Crystal record: Zr6PdGa (Pm-3)

This crystal was modelled from Nb6PdGa (Pm-3; itself a constructed crystal) by replacing Nb by Cr, then replacing Cr by Zr.

Structure relaxed by r2SCAN in the program VASP. Relaxed separately: PBEsol (GPAW) and the machine-learned potential MACE-MPA-0.

Computing times, on virtual CPUs of a shared Intel Xeon server
Method | k-points | One run
r2SCAN (VASP) | 8×8×8 | not given
r2SCAN (GPAW) | 8×8×8 | 5.1 min on 6 CPUs
PBEsol (GPAW) | 8×8×8 | 3.5 min on 4 CPUs
LAK (VASP) | 8×8×8 | not given
TM (VASP) | 8×8×8 | not given
MACE-MPA-0 | n/a | under 1 s on 1 CPU
One run is the wall time to compute the 8-atom cell from scratch, at fixed geometry with those k-points, plus any analysis of its bands, orbitals and charges, which differs between methods.

The density of states is a broadened average over interpolated bands, and can be 20% or more from the value at the Fermi level itself.

The crystal is cubic (Pm-3). Its primitive cell in fractional coordinates:
a, b, c = 5.478, 5.478, 5.478 Å; α, β, γ = 90°, 90°, 90°
Ga 0.5 0.5 0.5
Zr 0.2479 0 0.5
Zr 0.7521 0 0.5
Zr 0.5 0.2479 0
Zr 0.5 0.7521 0
Zr 0 0.5 0.2479
Zr 0 0.5 0.7521
Pd 0 0 0

At 0 K, MACE-MPA-0 finds no imaginary vibration in a supercell of 64 atoms.

Property | r2SCAN | PBEsol | MACE-MPA-0
Formation energy (eV/atom) | −0.334 | −0.360 | −0.327
Volume per atom (Å³) | 20.54 | 19.73 | 20.48
Bulk modulus (GPa) | n/a | n/a | 103
Density of states at E_F (states/eV per atom) | 1.11 | 1.08 | n/a

It has no band gap in r2SCAN, and the states at the Fermi level are mainly Zr d.